Relaxed crystal structures

Cs2NaSbBr6 (Fm-3m), relaxed in HSEsol:
{"group": "Fm-3m", "cell": {"a": 11.257}, "sites": [["Cs", "8c", 0.25, 0.25, 0.25], ["Na", "4a", 0, 0, 0], ["Sb", "4b", 0.5, 0.5, 0.5], ["Br", "24e", 0.2545, 0, 0]]}

Cs2InSbBr6 (Fm-3m), relaxed in HSEsol:
{"group": "Fm-3m", "cell": {"a": 11.574}, "sites": [["Cs", "8c", 0.25, 0.25, 0.25], ["In", "4a", 0, 0, 0], ["Sb", "4b", 0.5, 0.5, 0.5], ["Br", "24e", 0.2599, 0, 0]]}

Cs2CuSbBr6 (Fm-3m), relaxed in HSEsol:
{"group": "Fm-3m", "cell": {"a": 10.829}, "sites": [["Cs", "8c", 0.25, 0.25, 0.25], ["Cu", "4a", 0, 0, 0], ["Sb", "4b", 0.5, 0.5, 0.5], ["Br", "24e", 0.2432, 0, 0]]}

Rb2CuSbBr6 (I4/m), relaxed in HSEsol:
{"group": "I4/m", "cell": {"a": 7.416, "c": 11.189}, "sites": [["Rb", "4d", 0, 0.5, 0.25], ["Cu", "2a", 0, 0, 0], ["Sb", "2b", 0, 0, 0.5], ["Br", "4e", 0, 0, 0.2512], ["Br", "8h", 0.1881, 0.2905, 0]]}

Rb2CuSbBr6 (Fm-3m), relaxed in HSEsol:
{"group": "Fm-3m", "cell": {"a": 10.763}, "sites": [["Rb", "8c", 0.25, 0.25, 0.25], ["Cu", "4a", 0, 0, 0], ["Sb", "4b", 0.5, 0.5, 0.5], ["Br", "24e", 0.2428, 0, 0]]}

Cs2CuSbBr6 (R3m), relaxed in HSEsol:
{"group": "R3m", "cell": {"a": 7.869, "c": 19.798}, "sites": [["Cs", "3a", 0, 0, 0.25], ["Cs", "3a", 0, 0, 0.7385], ["Cu", "3a", 0, 0, 0.062], ["Sb", "3a", 0, 0, 0.4989], ["Br", "9b", 0.1705, 0.8295, 0.0663], ["Br", "9b", 0.8284, 0.1716, 0.9052]]}

Cs2SbBr6Cl (Fm-3m), relaxed in HSEsol:
{"group": "Fm-3m", "cell": {"a": 11.272}, "sites": [["Cs", "8c", 0.25, 0.25, 0.25], ["Cl", "4a", 0, 0, 0], ["Sb", "4b", 0.5, 0.5, 0.5], ["Br", "24e", 0.2706, 0, 0]]}

Cs2SbIBr6 (Fm-3m), relaxed in HSEsol:
{"group": "Fm-3m", "cell": {"a": 11.757}, "sites": [["Cs", "8c", 0.25, 0.25, 0.25], ["I", "4a", 0, 0, 0], ["Sb", "4b", 0.5, 0.5, 0.5], ["Br", "24e", 0.2777, 0, 0]]}

Cs2CuSbBr6 (Amm2), relaxed in HSEsol:
{"group": "Amm2", "cell": {"a": 7.598, "b": 9.425, "c": 9.482}, "sites": [["Cs", "4e", 0.5, 0.2692, 0.99], ["Cu", "2a", 0, 0, 0.3343], ["Sb", "2a", 0, 0, -0.0262], ["Br", "4c", 0.2706, 0, 0.2026], ["Br", "4c", 0.2616, 0, 0.7862], ["Br", "4d", 0, 0.2944, -0.0059]]}

Cs2CuSbBr6 (P3m1), relaxed in HSEsol:
{"group": "P3m1", "cell": {"a": 7.786, "c": 6.997}, "sites": [["Cs", "1c", "2/3", "1/3", 0.31], ["Cs", "1b", "1/3", "2/3", 0.8131], ["Cu", "1b", "1/3", "2/3", 0.3129], ["Sb", "1a", 0, 0, 0.0691], ["Br", "3d", 0.1631, 0.8369, 0.3529], ["Br", "3d", 0.8333, 0.1667, 0.87]]}
